Relaxed structures: TiV on amorphous HfO2

The learned potential PET-MAD made the oxide and the electrode by melting and quenching. DFT then relaxed the atoms toward forces of 0.1 eV/Å.

A periodic stack of oxide and electrode (Hf42O84Ti39V38), relaxed in r2SCAN:
203
Lattice="10.5 0 0 0 10.5 0 0 0 25.5251" pbc="T T T"
Hf 7.272 7.053 0.049
Hf 2.445 4.601 0.135
Hf 6.291 3.932 0.153
Hf 1.454 1.194 0.257
O 9.965 1.962 0.705
O 8.008 5.061 0.729
Hf 0.097 8.373 0.845
Hf 8.002 1.077 1.052
O 0.383 4.52 1.133
O 1.3 9.945 1.302
O 6.347 2.334 1.434
O 6.414 10.268 1.359
O 9.02 9.631 1.483
O 4.011 9.508 1.741
O 2.691 5.243 1.938
O 7.071 7.35 1.966
O 1.629 2.161 2.122
O 5.832 4.777 2.07
O 1.577 7.556 2.065
O 9.725 7.052 2.283
Hf 10.259 2.881 2.616
Hf 0.919 5.689 2.727
O 8.565 1.755 2.818
Hf 7.708 5.468 2.793
O 4.179 1.447 2.95
Hf 2.455 9.105 2.985
Hf 5.547 3.088 3.196
O 9.537 4.656 3.242
Hf 8.526 8.502 3.162
Hf 5.46 10.312 3.165
Hf 2.596 2.199 3.928
O 1.775 0.205 3.975
O 1.378 3.987 3.956
O 6.372 1.384 4.123
O 7.178 3.929 4.092
O 6.984 9.326 4.214
O 4.202 9.124 4.254
O 10.008 9.261 4.262
O 7.991 6.761 4.393
O 10.086 2.241 4.635
O 4.105 3.479 4.599
O 2.085 7.726 4.844
Hf 7.928 2.233 5.116
Hf 0.155 0.369 5.308
O 1.821 1.877 5.8
Hf 3.921 7.912 5.864
O 8.601 0.426 5.998
Hf 0.653 3.756 5.999
O 0.174 5.84 6.237
Hf 8.57 5.932 6.179
O 4.67 6.129 6.232
O 6.245 2.792 6.308
O 8.932 3.786 6.325
Hf 7.481 9.155 6.26
Hf 0.772 7.842 6.48
O 9.207 8.038 6.498
Hf 4.537 4.096 6.598
O 2.5 4.285 6.846
O 5.599 8.557 6.909
O 0.777 9.956 6.999
O 2.732 8.267 7.435
V 7.315 3.867 7.639
Ti 1.647 1.384 7.691
Ti 6.044 6.613 7.806
V 6.127 1.715 7.951
V 8.095 0.74 8.238
Ti 9.899 3.057 8.328
V 0.225 5.663 8.397
V 8.559 7.659 8.405
Ti 2.11 3.954 8.716
Ti 5.984 9.453 8.8
Ti 2.262 7.052 8.995
Ti 3.261 9.7 8.991
Ti 0.328 9.73 9.064
Ti 4.087 1.979 9.21
V 5.802 4.262 9.268
V 8.35 5.414 9.361
V 7.906 3.152 10.078
Ti 8.402 9.476 10.224
Ti 1.798 1.191 10.41
Ti 9.701 1.394 10.532
V 7.12 7.087 10.469
Ti 10.047 7.291 10.462
Ti 6.64 1.055 10.597
Ti 4.012 5.185 10.599
Ti 4.599 7.873 10.738
V 10.328 3.888 10.891
V 2.06 8.562 11.124
Ti 1.404 5.683 11.249
V 4.779 2.722 11.49
Ti 3.949 0.104 11.591
Ti 6.503 4.747 11.709
V 2.426 3.262 11.787
V 0.141 9.766 11.829
V 6.455 9.242 12.003
Ti 8.968 5.494 12.479
V 8.621 0.233 12.808
V 8.533 8.136 12.758
Ti 8.181 2.834 12.901
Ti 3.233 6.569 13.04
Ti 0.469 1.822 13.087
Ti 6.088 6.909 13.258
Ti 6.043 1.111 13.391
V 4.527 3.829 13.392
Ti 0.443 7.274 13.416
V 4.584 8.995 13.531
V 3.313 1.505 13.736
Ti 1.998 9.697 13.819
V 1.932 4.236 13.864
Ti 7.189 4.846 14.552
V 7.096 9.398 14.674
V 9.776 9.755 14.732
Ti 10.009 4.232 14.999
V 8.665 7.164 14.97
Ti 4.431 5.308 15.297
Ti 8.636 1.535 15.412
V 5.787 2.598 15.459
V 1.717 6.054 15.456
V 4.778 10.493 15.46
V 0.886 1.843 15.629
V 3.229 2.729 15.644
V 3.483 7.932 15.565
V 6.102 7.508 15.798
Ti 0.643 8.414 16
V 2.486 10.325 16.397
V 7.737 3.785 16.547
V 1.8 4.215 16.891
Ti 8.089 8.835 17.12
Ti 9.792 6.249 17.198
Ti 6.696 0.961 17.401
Ti 10.39 0.208 17.47
V 4.045 1.177 17.514
V 9.889 2.985 17.529
Ti 5.038 3.616 17.685
Ti 3.771 6.24 17.682
V 1.837 7.373 17.851
Ti 4.979 9.19 17.851
V 1.753 2.159 17.962
O 6.818 4.453 18.117
Hf 6.848 6.433 18.448
O 8.636 7.42 18.532
O 6.825 9.657 18.58
O 0.334 6.425 18.9
O 5.044 6.875 19.178
O 7.104 1.584 19.319
O 9.534 3.748 19.322
O 10.314 9.765 19.346
O 3.195 1.462 19.374
Hf 2.114 10.109 19.363
Hf 0.883 4.622 19.582
O 5.168 3.212 19.765
Hf 7.616 3.533 19.78
O 1.921 8.105 19.877
O 4.214 9.543 19.86
Hf 8.38 10.489 19.856
Hf 5.245 0.917 20.147
Hf 10.221 7.88 20.228
O 7.291 5.495 20.443
O 2.719 5.24 20.59
Hf 3.928 7.63 20.636
Hf 3.354 3.22 20.682
O 8.332 8.738 20.873
O 1.24 2.967 20.987
O 9.267 1.105 21.269
O 6.747 0.318 21.462
O 0.259 5.972 21.527
O 1.707 10.464 21.47
O 7.517 3.26 21.724
O 4.261 1.676 21.799
Hf 0.457 1.494 22.115
O 4.996 5.995 22.1
O 5.229 8.489 22.064
O 0.02 8.37 22.216
O 2.763 7.442 22.345
Hf 6.876 5.171 22.455
Hf 7.144 9.066 22.542
Hf 2.099 5.493 22.558
O 3.117 3.741 22.724
O 7.762 7.125 22.887
Hf 7.656 1.716 23.125
Hf 1.707 9.15 23.166
O 9.685 2.438 23.373
Hf 9.827 6.759 23.377
O 5.993 3.457 23.587
O 8.634 4.983 23.656
Hf 4.574 7.237 23.689
O 8.15 10.354 23.709
Hf 4.284 2.356 23.772
O 0.942 0.369 23.938
O 0.643 5.254 24.062
O 5.762 0.923 24.161
O 3.516 8.994 24.269
O 3.126 5.976 24.373
O 5.949 5.85 24.627
O 0.888 7.94 24.551
O 6.051 8.482 24.663
O 1.444 2.991 24.838
Hf 9.811 3.756 24.862
O 7.873 2.584 25.056
O 9.096 7.522 25.149
O 3.4 1.052 25.178
Hf 4.82 10.078 25.43
O 4.199 3.605 25.485

A periodic stack of oxide and electrode (Hf42O84Ti39V38), relaxed in r2SCAN:
203
Lattice="10.5 0 0 0 10.5 0 0 0 25.2711" pbc="T T T"
Hf 2.891 2.034 0.014
Hf 8.416 5.826 0.04
O 6.577 4.728 0.155
Hf 6.962 2.695 0.5
O 4.172 6.131 0.725
O 1.459 8.219 0.712
Hf 5.205 0.056 1
O 1.353 5.386 1.077
O 9.458 7.376 1.062
O 4.258 8.695 1.057
O 4.95 2.062 1.244
Hf 0.725 10.072 1.226
Hf 5.787 7.198 1.312
O 6.894 9.064 1.361
O 9.19 4.66 1.57
O 2.738 0.335 1.681
Hf 0.347 3.583 1.932
O 2.524 3.102 1.956
O 7.562 1.341 2.088
O 0.311 1.472 2.064
Hf 3.177 5.046 2.163
O 7.351 6.324 2.153
Hf 0.654 6.939 2.343
O 9.462 9.744 2.421
O 6.734 3.641 2.476
Hf 8.27 8.184 2.726
O 2.692 6.946 2.947
O 5.01 0.09 3.041
Hf 3.598 8.903 3.207
O 1.28 8.964 3.172
Hf 9.202 1.091 3.306
O 5.421 7.796 3.287
Hf 2.786 1.539 3.376
Hf 6.171 1.972 3.509
Hf 7.981 4.766 3.546
O 1.164 4.97 3.533
O 9.505 3.183 3.628
O 9.548 6.763 3.618
O 4.064 5.042 3.923
O 4.319 2.451 4.16
O 1.345 2.171 4.494
O 2.887 10.351 4.537
O 7.569 1.075 4.627
O 7.959 8.606 4.648
O 7.231 6.154 4.817
O 9.937 0.156 4.948
O 6.634 3.547 4.987
Hf 2.725 6.269 5.16
O 3.764 8.126 5.185
Hf 0.496 3.774 5.303
Hf 1.007 9.465 5.342
O 0.931 7.376 5.419
Hf 5.892 7.56 5.4
Hf 4.6 3.83 5.693
O 9.214 4.803 5.652
Hf 9.025 6.951 5.778
O 2.505 4.283 5.912
O 6.011 9.62 5.946
Hf 8.088 10.212 6.027
O 4.685 5.962 6.274
Hf 4.134 10.267 6.427
O 4.168 1.891 6.667
O 9.82 8.822 6.678
O 1.963 0.068 6.788
Ti 7.593 3.73 6.858
O 7.406 7.667 6.972
Ti 0.888 7.243 7.558
V 1.918 4.714 7.754
V 10.01 4.934 7.773
Ti 3.776 7.238 7.903
Ti 2.397 1.679 7.963
V 5.623 5.182 8.018
Ti 5.387 2.229 8.196
V 10.05 2.278 8.248
Ti 6.311 8.94 8.164
V 2.201 9.447 8.424
Ti 9.878 9.926 8.427
V 7.63 6.31 8.463
V 7.799 1.032 8.609
V 8.538 3.573 9.467
Ti 4.329 10.326 9.643
V 3.65 5.101 9.712
V 1.139 3.325 9.774
V 1.534 6.033 9.936
V 1.53 0.526 10.122
V 9.661 6.469 10.067
Ti 6.002 3.799 10.198
Ti 5.62 7.035 10.166
V 3.058 8.092 10.238
V 0.385 8.772 10.401
Ti 7.995 9.077 10.391
Ti 3.539 2.424 10.462
V 6.718 1.03 10.629
Ti 9.572 1.265 10.774
V 7.681 5.675 11.015
Ti 10.299 4.319 11.733
V 7.78 2.953 11.968
V 2.677 4.493 11.991
Ti 5.623 9.196 12.067
Ti 3.788 7.038 12.211
Ti 2.835 9.877 12.278
Ti 1.048 6.924 12.424
V 0.107 9.773 12.396
Ti 5.124 1.405 12.458
Ti 1.533 2.023 12.466
Ti 5.448 4.7 12.517
Ti 8.875 7.699 12.509
Ti 7.937 0.065 12.993
V 6.433 7.117 13.375
V 9.586 2.307 13.522
Ti 8.569 5.162 13.496
V 6.884 2.657 14.054
Ti 3.816 3.127 14.202
V 1.214 4.207 14.179
V 0.492 0.344 14.269
V 3.469 5.977 14.33
V 4.486 8.445 14.536
V 2.931 0.431 14.725
V 1.971 8.569 14.711
V 6.052 5.178 14.893
V 0.489 6.313 14.946
Ti 9.628 8.726 14.902
V 5.407 0.536 15.001
V 6.858 9.018 15.139
V 8.746 3.807 15.496
Ti 8.527 0.881 15.614
Ti 8.28 6.522 15.786
Ti 0.665 2.283 15.897
V 6.136 2.775 16.108
V 2.703 7.216 16.312
Ti 3.665 4.742 16.491
Ti 3.396 1.892 16.651
Ti 1.342 10.309 16.805
Ti 5.693 7.048 16.906
Ti 4.13 9.694 16.901
Ti 0.42 4.833 17.023
V 6.678 4.655 17.162
V 8 8.627 17.202
Ti 10.492 7.666 17.283
Ti 6.654 0.49 17.405
Ti 8.611 2.787 17.821
O 2.844 0.633 18.201
Ti 9.282 0.038 18.308
O 6.735 7.75 18.484
O 10.42 6.125 18.555
O 5.322 10.133 18.683
Hf 1.145 2.086 18.829
O 7.632 4.239 18.843
Hf 8.156 6.271 19.207
O 9.715 1.906 19.434
O 1.715 3.889 19.608
O 4.327 2.677 19.813
Hf 4.054 0.637 19.94
Hf 6.939 9.293 19.87
Hf 5.907 4.054 20.127
Hf 1.046 5.784 20.331
O 8.952 10.071 20.278
O 2.951 6.371 20.465
O 2.077 1.436 20.648
O 6.586 5.817 20.69
O 9.463 5.37 20.797
O 8.097 7.82 20.849
O 3.084 9.593 20.919
O 6.482 0.514 21.037
O 5.468 8.236 21.026
Hf 8.466 1.425 21.071
O 0.669 7.581 21.237
Hf 2.866 3.201 21.333
O 7.386 3.157 21.259
Hf 3.638 7.764 21.619
Hf 9.804 8.82 21.728
O 4.614 4.169 21.909
O 4.188 1.189 21.987
O 1.42 4.562 22.016
O 9.756 2.586 22.286
Hf 8.787 4.37 22.282
O 0.379 10.42 22.42
Hf 6.743 7.324 22.456
Hf 2.393 0.245 22.642
O 8.293 0.529 22.961
Hf 5.892 0.804 23.06
O 2.2 2.339 23.18
O 7.326 5.439 23.184
O 4.824 6.695 23.159
O 8.75 8.101 23.283
O 2.993 8.882 23.346
O 6.288 9.257 23.331
O 5.998 2.75 23.848
Hf 5.189 4.657 23.813
O 2.139 6.358 23.804
Hf 10.061 1.409 23.989
Hf 1.375 4.588 24.01
O 9.851 5.109 23.975
O 4.145 0.599 24.468
O 1.46 0.533 24.737
O 3.442 3.971 24.702
Hf 7.866 9.334 24.687
O 8.721 2.571 24.922
O 6.992 7.326 24.901
Hf 2.992 7.669 24.89
O 6.725 0.594 25.04
O 0.824 2.985 25.242
O 9.618 10.257 25.161

A periodic stack of oxide and electrode (Hf42O84Ti39V38), relaxed in r2SCAN:
203
Lattice="10.5 0 0 0 10.5 0 0 0 25.2773" pbc="T T T"
O 5.569 3.972 0.029
Hf 1.071 4.092 0.1
O 0.814 9.241 0.14
O 3.101 4.686 0.194
O 9.558 0.757 0.413
Hf 1.247 0.621 0.538
Hf 7.826 4.047 0.456
O 3.109 7.607 0.618
O 7.419 9.36 0.557
Hf 4.833 5.904 0.674
O 9.425 7.701 0.778
O 7.14 5.862 0.909
O 9.807 3.562 1.206
Hf 0.988 7.471 1.233
O 5.465 1.4 1.256
Hf 3.968 3.017 1.334
Hf 7.62 7.741 1.681
O 5.535 7.537 1.794
Hf 4.307 9.144 1.904
O 2.636 10.262 1.855
O 7.491 2.755 1.976
O 1.943 3.347 1.984
Hf 9.325 1.854 2.226
O 4.672 4.822 2.342
O 0.628 0.941 2.46
O 0.736 5.947 2.753
O 0.596 8.459 3.034
Hf 6.254 1.591 3.216
O 5.466 10.103 3.26
O 8.121 0.672 3.404
O 4.4 2.551 3.366
O 8.396 8.35 3.404
O 3.304 8.355 3.584
Hf 1.557 10.106 3.668
O 9.822 3.049 3.785
Hf 1.226 4.069 3.807
O 8.281 5.983 4.241
Hf 4.941 4.373 4.296
Hf 10.179 7.028 4.287
O 6.798 3.393 4.394
O 2.94 4.994 4.514
O 3.062 0.325 4.788
O 5.302 6.294 4.864
Hf 8.371 9.799 4.911
O 10.419 10.47 4.928
Hf 8.731 4.177 5.011
Hf 3.236 6.992 5.022
O 0.019 5.143 5.131
O 1.454 2.576 5.228
O 6.15 1.07 5.32
Hf 4.883 9.928 5.272
O 1.324 7.417 5.533
Hf 7.109 6.857 5.748
O 6.636 8.858 5.746
O 9.117 8.029 5.848
Hf 3.127 1.958 6.18
O 4.623 3.434 6.189
O 4.058 8.32 6.209
Hf 10.378 1.292 6.536
O 7.246 4.855 6.463
Hf 6.62 2.768 6.646
O 8.978 2.849 6.594
O 8.566 0.169 6.764
O 4.284 0.255 7.051
O 1.735 1.021 7.338
Ti 1.056 7.511 7.545
Ti 9.289 8.703 7.853
Ti 3.726 8.835 8.053
Ti 4.292 3.795 8.32
Ti 6.704 8.298 8.287
V 7.063 5.351 8.38
Ti 7.756 0.602 8.603
Ti 9.121 3.316 8.613
Ti 1.315 10.06 8.597
Ti 1.541 4.974 8.748
Ti 4.699 0.965 8.809
Ti 2.096 2.288 8.981
V 4.822 6.515 9.103
V 6.576 2.83 9.423
Ti 9.628 6.256 9.357
V 10.212 0.848 9.882
V 2.636 7.255 9.87
V 5.417 8.923 10.273
Ti 7.218 6.998 10.512
Ti 0.435 8.405 10.462
Ti 8.338 9.473 10.633
V 0.417 3.523 10.716
V 3.018 4.52 10.685
V 5.598 4.847 10.7
Ti 3.17 9.938 10.745
V 8.544 1.827 10.863
V 4.197 2.484 10.931
V 6.132 0.618 11.104
Ti 8.479 4.522 11.145
Ti 1.678 1.46 11.565
Ti 1.203 5.936 11.703
Ti 4.381 7.102 11.956
V 6.559 2.908 12.051
Ti 9.292 7.202 12.305
V 6.822 8.616 12.633
Ti 10.132 9.956 12.77
V 6.964 5.702 12.916
Ti 2.024 8.396 12.92
Ti 4.48 4.403 12.95
V 4.701 9.647 13.025
Ti 9.845 2.096 13.088
V 7.462 0.54 13.17
V 1.986 3.445 13.22
Ti 4.922 1.741 13.634
Ti 10.124 4.828 13.783
Ti 2.506 0.448 13.877
V 7.788 3.385 14.013
Ti 2.673 5.932 14.118
V 5.637 7.166 14.35
V 0.323 7.169 14.547
Ti 8.493 8.389 14.659
V 3.636 8.521 14.999
V 0.96 1.937 15.095
V 8.064 5.754 15.11
V 8.734 0.628 15.228
V 3.417 3.259 15.222
V 5.845 4.581 15.184
Ti 6.288 9.781 15.284
V 0.536 9.467 15.357
Ti 6.321 2.072 15.955
V 1.471 4.633 15.95
Ti 9.448 3.26 16.114
V 4.176 0.689 16.158
V 1.97 7.377 16.401
Ti 4.12 6.002 16.463
V 2.349 10.334 16.535
V 6.715 7.199 16.615
Ti 9.752 6.177 17.037
V 10.32 0.698 17.118
V 8.784 9.257 17.209
Ti 1.793 2.534 17.505
Ti 7.293 4.512 17.452
Ti 4.673 8.686 17.506
Ti 4.538 3.591 17.565
V 8.085 1.593 17.652
V 6.405 10.385 17.894
O 1.496 0.576 18.217
O 9.711 7.888 18.229
O 1.972 7.342 18.334
O 3.939 5.353 18.445
V 9.659 3.646 18.616
Hf 1.871 5.374 18.636
Hf 0.936 9.039 18.839
O 3.51 2.509 19.029
O 10.338 5.524 18.983
O 6.132 4.067 19.199
Hf 5.565 6.225 19.282
O 0.93 2.975 19.431
O 8.302 2.25 19.506
O 4.777 8.108 19.455
Hf 5.436 2.084 19.746
O 6.287 0.146 19.9
Hf 8.669 0.079 19.924
Hf 9.104 7.026 20.012
Hf 2.17 1.244 20.08
O 2.547 9.638 20.439
O 0.215 0.022 20.463
O 0.424 7.879 20.57
Hf 7.914 3.995 20.749
O 2.107 5.036 20.725
O 7.222 6.265 20.652
O 8.355 8.787 20.653
Hf 4.633 9.604 20.719
O 4.035 1.109 21.125
Hf 0.477 3.8 21.284
O 4.732 5.981 21.323
O 6.401 2.681 21.438
O 9.522 5.454 21.533
O 1.671 2.154 21.833
O 9.278 2.772 21.998
Hf 1.006 9.171 22.044
Hf 3.069 5.514 22.358
O 5.193 8.668 22.405
Hf 6.399 6.778 22.515
O 2.475 7.457 22.686
O 3.866 3.608 22.916
O 6.931 4.867 22.857
O 1.131 4.749 23.119
O 10.373 0.003 23.193
Hf 3.111 1.638 23.208
O 2.66 10.097 23.242
Hf 5.829 3.263 23.29
O 10.422 7.989 23.272
Hf 9.813 6.056 23.472
O 7.924 0.067 23.627
O 5.113 1.314 23.579
O 8.039 7.329 23.575
Hf 9.328 1.696 23.682
Hf 3.723 8.418 23.944
O 4.849 6.602 23.977
O 9.194 4.372 24.297
O 0.739 2.258 24.438
O 7.431 2.384 24.453
Hf 9.233 9.173 24.498
Hf 6.349 0.438 24.927
O 0.618 6.029 25.192
O 4.811 9.593 25.207
O 2.999 1.754 25.254

A periodic stack of oxide and electrode (Hf42O84Ti39V38), relaxed in r2SCAN:
203
Lattice="10.5 0 0 0 10.5 0 0 0 25.0515" pbc="T T T"
Hf 8.177 4.688 0.006
Hf 3.153 9.124 0.246
Hf 8.399 9.457 0.218
Hf 5.476 6.746 0.409
O 1.857 0.285 0.702
O 9.843 8.088 0.735
O 6.789 8.477 1.016
O 4.411 0.004 1.088
O 1.489 5.485 1.094
O 1.954 2.858 1.198
O 6.894 0.746 1.332
O 4.112 5.252 1.351
O 1.842 7.965 1.365
O 9.492 4.922 1.494
O 6.863 5.504 1.473
O 4.522 2.484 1.671
O 4.303 7.93 1.673
O 10.034 2.257 1.76
O 9.243 10.157 2.016
Hf 2.795 1.133 2.361
Hf 0.656 3.965 2.381
Hf 5.84 9.691 2.515
Hf 8.35 1.438 2.665
Hf 0.135 8.636 2.682
Hf 5.269 3.981 2.789
Hf 2.991 6.609 2.813
O 7.224 3.362 2.955
Hf 8.278 5.362 3.119
O 9.121 7.227 3.209
O 1.468 10.216 3.204
O 2.272 4.706 3.427
O 4.21 0.137 3.546
O 4.87 5.821 3.561
O 7.142 0.255 3.847
O 1.738 2.178 3.82
O 1.262 7.19 3.771
O 9.754 4.263 4
O 5.878 8.505 4.146
O 4.538 3.152 4.503
O 9.294 1.526 4.605
O 9.962 9.316 4.562
O 7.345 6.162 4.688
O 3.48 7.755 4.699
Hf 0.675 0.444 4.993
Hf 2.551 3.577 5.157
Hf 8.683 7.733 5.179
Hf 5.37 6.726 5.303
Hf 4.192 9.602 5.295
O 3.419 5.468 5.695
Hf 7.704 0.572 5.801
Hf 1.819 6.754 5.837
O 2.32 10.154 5.919
Hf 9.732 3.382 5.955
O 1.018 4.696 6.017
O 5.508 0.71 6.074
O 10.182 6.959 6.123
O 0.873 2.169 6.25
O 7.551 2.578 6.26
O 5.825 4.874 6.33
Hf 5.49 2.829 6.446
O 8.251 9.243 6.505
O 5.44 8.641 6.68
O 3.396 3.234 7.008
Ti 4.132 5.244 7.59
Ti 7.124 5.335 7.731
V 2.113 9.482 7.803
Ti 7.03 8.274 7.85
Ti 1.457 4.434 8.045
Ti 9.981 6.614 8.03
V 4.262 7.865 8.05
Ti 9.662 9.567 8.049
Ti 5.083 10.495 7.98
Ti 0.279 1.656 8.173
Ti 7.991 2.32 8.333
V 9.545 4.091 8.739
V 2.094 6.987 8.725
Ti 3.587 2.497 8.832
V 7.213 0.126 9.423
V 5.87 3.674 9.509
Ti 5.74 6.533 9.743
Ti 1.872 0.452 10.147
Ti 8.477 7.997 10.145
V 0.629 8.424 10.207
V 3.261 8.662 10.231
Ti 3.31 5.083 10.304
V 0.523 5.539 10.333
V 5.866 8.903 10.265
V 1.617 3.021 10.455
Ti 8.192 5.075 10.568
Ti 4.732 0.599 10.684
V 9.81 2.7 10.674
Ti 9.502 0.119 10.774
Ti 7.257 2.221 11.405
V 4.483 2.709 11.677
Ti 5.87 4.815 11.932
Ti 2.091 6.923 12.093
V 7.362 7.241 12.134
Ti 4.678 7.217 12.345
Ti 1.304 9.598 12.418
Ti 6.803 9.925 12.385
V 0.941 4.342 12.517
Ti 9.965 6.758 12.589
V 2.636 1.737 12.693
V 0.156 1.575 12.775
V 3.983 9.684 12.759
V 3.338 4.462 12.94
V 9.257 9.325 12.989
Ti 9.013 3.913 13.094
V 8.146 1.304 13.612
V 5.296 1.138 13.729
V 6.365 3.292 13.866
V 7.503 5.878 13.859
V 2.455 0.347 14.524
Ti 6.113 8.046 14.515
V 3.363 7.965 14.632
Ti 1.192 2.934 14.744
Ti 0.812 8.168 14.72
V 3.841 2.905 14.827
Ti 4.977 5.457 14.843
V 2.23 5.767 14.759
V 10.291 0.11 14.934
V 8.725 7.912 14.935
Ti 10.21 5.409 15.265
V 7.718 10.32 15.357
V 9.158 2.479 15.592
V 7.679 4.368 15.629
Ti 4.824 9.789 15.757
Ti 6.339 2.051 16.049
V 2.377 9.475 16.574
V 9.676 8.854 16.734
V 1.116 1.2 16.815
Ti 7.289 6.439 16.832
Ti 3.713 1.286 16.943
Ti 2.383 4.125 16.909
Ti 4.462 7.054 17.11
V 6.969 8.879 17.076
Ti 1.41 6.944 17.238
V 10.467 3.441 17.339
Ti 5.066 4.28 17.386
Ti 8.973 0.827 17.643
O 10.303 7.785 18.27
O 2.539 8.507 18.287
Hf 7.871 3.809 18.373
O 0.28 1.86 18.561
O 7.956 5.89 18.699
O 3.195 3.841 18.751
Hf 4.404 9.46 18.784
O 4.23 1.099 18.886
O 5.92 3.706 19.047
O 6.594 9.125 19.084
Hf 0.767 9.487 19.054
O 9.729 4.059 19.257
O 1.434 6.016 19.277
Hf 2.311 2.048 19.432
O 7.855 1.956 19.391
O 4.538 7.382 19.392
Hf 9.925 6.188 19.547
O 9.413 10.363 19.453
Hf 3.336 5.692 19.582
Hf 6.56 7.069 19.659
Hf 5.664 2.09 20.274
Hf 9.731 2.009 20.409
O 1.58 0.356 20.454
O 8.535 7.715 20.455
Hf 7.861 9.709 20.654
O 0.729 8.369 20.8
O 6.085 0.26 20.998
O 3.757 2.2 21.044
O 1.066 2.944 21.18
O 4.104 5.044 21.298
O 6.792 5.786 21.319
O 9.896 5.816 21.529
O 3.644 9.308 21.471
O 8.767 0.696 21.75
O 6.604 8.347 21.8
O 8.997 3.223 21.857
O 6.309 2.907 22.002
Hf 1.752 9.412 22.05
Hf 5.544 4.755 22.544
Hf 8.271 6.904 22.452
Hf 5.26 9.606 22.633
Hf 2.787 1.902 22.733
Hf 0.129 4.266 22.675
O 1.244 0.613 23.139
Hf 8.068 1.939 23.234
O 8.67 8.549 23.45
O 1.619 5.516 23.574
O 6.582 0.428 23.73
O 3.928 0.453 23.67
O 1.526 3.059 23.826
O 1.788 8.365 23.844
O 4.126 3.007 23.92
O 6.952 5.953 23.897
O 4.414 5.637 24.033
O 9.522 5.861 23.963
O 9.536 3.261 24.226
O 4.735 8.347 24.175
O 9.211 0.737 24.513
O 6.909 3.07 24.657
Hf 2.895 4.47 24.861
Hf 0.705 6.913 24.859
Hf 5.353 1.541 25.039
Hf 0.484 1.632 25.016
